Relaxed surfaces of OsIr3Al4 (Im-3m)

Miller indices refer to the conventional cell with roughly a = 6.0 Å. A slab's termination, or an adsorbate's site, needn't be the most stable one. Unless it was free, the lattice is the bulk crystal's, which may come from another functional.

A (110) slab (12 Al, 9 Ir and 3 Os atoms), relaxed in PBEsol with the first 8 atoms held:
24
Lattice="5.174 0 0 -1.7247 4.8781 0 0 0 24.9413" pbc="T T F"
Os 0 0 11.415
Al 2.587 0 11.415
Al -0.862 2.439 11.415
Ir 1.725 2.439 11.415
Al 0.862 1.22 13.527
Ir 3.449 1.22 13.527
Ir 0 3.659 13.527
Al 2.587 3.659 13.527
Al 2.587 0 7.094
Al -0.862 2.439 7.094
Ir 0 0 7.257
Os 1.725 2.439 7.264
Al 0.848 1.199 9.293
Ir 3.43 1.233 9.336
Ir 0.019 3.645 9.336
Al 2.601 3.679 9.293
Ir 0 0 15.596
Os 1.725 2.439 15.609
Al 2.587 0 15.655
Al -0.862 2.439 15.655
Ir 3.464 1.209 17.676
Ir -0.015 3.669 17.676
Al 0.875 1.238 17.819
Al 2.574 3.64 17.819

A (211) slab (20 Al, 15 Ir and 5 Os atoms), relaxed in PBEsol:
40
Lattice="5.174 0 0 0 8.449 0 0 0 26.5751" pbc="T T F"
Al 4.222 2.121 7.274
Ir 1.657 2.116 7.433
Al 2.545 4.286 8.338
Al 2.537 8.409 8.386
Ir 5.105 0.039 8.483
Os 5.119 4.193 8.473
Al 0.89 6.347 9.504
Ir 3.479 6.325 9.544
Al 0.816 2.105 9.699
Ir 3.411 2.124 9.73
Al 4.295 8.429 10.848
Ir 1.715 4.234 10.852
Al 4.3 4.237 10.86
Os 1.719 8.436 10.859
Al 2.606 6.331 12.012
Al 2.577 2.11 12.087
Ir 5.169 2.103 12.089
Ir 0.014 6.333 12.074
Al 0.862 4.229 13.288
Os 3.449 4.24 13.288
Al 0.862 8.429 13.288
Ir 3.449 8.425 13.288
Ir 1.729 2.103 14.486
Al 4.321 2.11 14.488
Ir 1.711 6.333 14.501
Al 4.292 6.331 14.563
Ir 0.009 4.234 15.723
Al 2.598 4.237 15.715
Os 0.006 8.436 15.716
Al 2.604 8.429 15.727
Ir 3.487 2.124 16.845
Al 0.908 2.105 16.876
Ir 3.42 6.325 17.031
Al 0.835 6.347 17.071
Ir 1.793 0.039 18.092
Os 1.78 4.193 18.102
Al 4.354 4.286 18.237
Al 4.362 8.409 18.189
Ir 0.068 2.116 19.142
Al 2.677 2.121 19.301

A (321) slab (28 Al, 21 Ir and 7 Os atoms), relaxed in PBEsol with the first 24 atoms held:
56
Lattice="5.174 0 0 -1.7247 12.9061 0 0 0 26.3554" pbc="T T F"
Al 0.862 0.461 11.182
Ir 3.449 0.461 11.182
Ir 0 6.914 11.182
Al 2.587 6.914 11.182
Al 0.862 4.609 11.98
Ir 3.449 4.609 11.98
Os 0 11.062 11.98
Al 2.587 11.062 11.98
Ir 1.725 2.305 12.779
Al 4.312 2.305 12.779
Al 0.862 8.758 12.779
Ir 3.449 8.758 12.779
Ir 0 0 13.577
Al 2.587 0 13.577
Al -0.862 6.453 13.577
Os 1.725 6.453 13.577
Ir 0 4.148 14.375
Al 2.587 4.148 14.375
Al -0.862 10.601 14.375
Ir 1.725 10.601 14.375
Al 0.862 1.844 15.174
Os 3.449 1.844 15.174
Ir 0 8.297 15.174
Al 2.587 8.297 15.174
Al -0.973 11.935 7.248
Os 1.637 11.906 7.376
Al 2.604 9.606 7.937
Ir 0.007 9.683 8.079
Al 4.293 0.967 8.73
Al 0.87 7.341 8.685
Ir 1.692 0.844 8.852
Os 3.46 7.378 8.851
Al 4.307 5.036 9.482
Al 0.807 11.497 9.645
Ir 1.717 5.111 9.657
Ir 3.383 11.499 9.659
Al 2.655 2.797 10.207
Os 0.073 2.775 10.301
Al -0.865 9.211 10.384
Ir 1.721 9.201 10.427
Ir 0.025 12.442 15.929
Ir 3.442 5.98 16.032
Al 2.611 12.467 15.968
Al 0.855 5.968 16.081
Ir 1.716 3.652 16.706
Al 0.915 10.158 16.73
Os 3.497 10.168 16.692
Al 4.297 3.691 16.856
Ir 0.032 1.374 17.498
Ir 1.78 7.876 17.503
Al 2.614 1.434 17.645
Al -0.832 7.818 17.611
Ir 1.766 12.023 18.267
Al -0.833 12.039 18.406
Ir 0.059 9.748 18.965
Al 2.655 9.748 19.068

A (100) slab (16 Al, 12 Ir and 4 Os atoms), relaxed in PBEsol:
32
Lattice="5.9744 0 0 0 5.9744 0 0 0 26.3287" pbc="T T F"
Al 1.465 1.488 7.435
Al 4.509 1.488 7.435
Ir 2.987 3.024 8.699
Ir 0 3.086 8.71
Os 0 5.851 8.696
Ir 2.987 5.953 8.735
Al 1.483 1.503 10.132
Al 4.491 1.503 10.132
Al 1.53 4.474 10.203
Al 4.445 4.474 10.203
Ir 0 0.019 11.662
Ir 2.987 0.024 11.694
Ir 0 2.978 11.686
Os 2.987 2.964 11.695
Al 1.5 4.483 13.149
Al 4.474 4.483 13.149
Al 1.487 1.496 13.18
Al 4.488 1.496 13.18
Ir 0 3.011 14.635
Os 0 5.952 14.634
Ir 2.987 5.965 14.642
Ir 2.987 3.006 14.667
Al 1.458 1.487 16.126
Al 4.517 1.487 16.126
Al 1.504 4.49 16.196
Al 4.471 4.49 16.196
Ir 0 0.037 17.629
Ir 2.987 0.099 17.619
Os 2.987 2.864 17.633
Ir 0 2.966 17.594
Al 1.522 4.475 18.894
Al 4.452 4.475 18.894
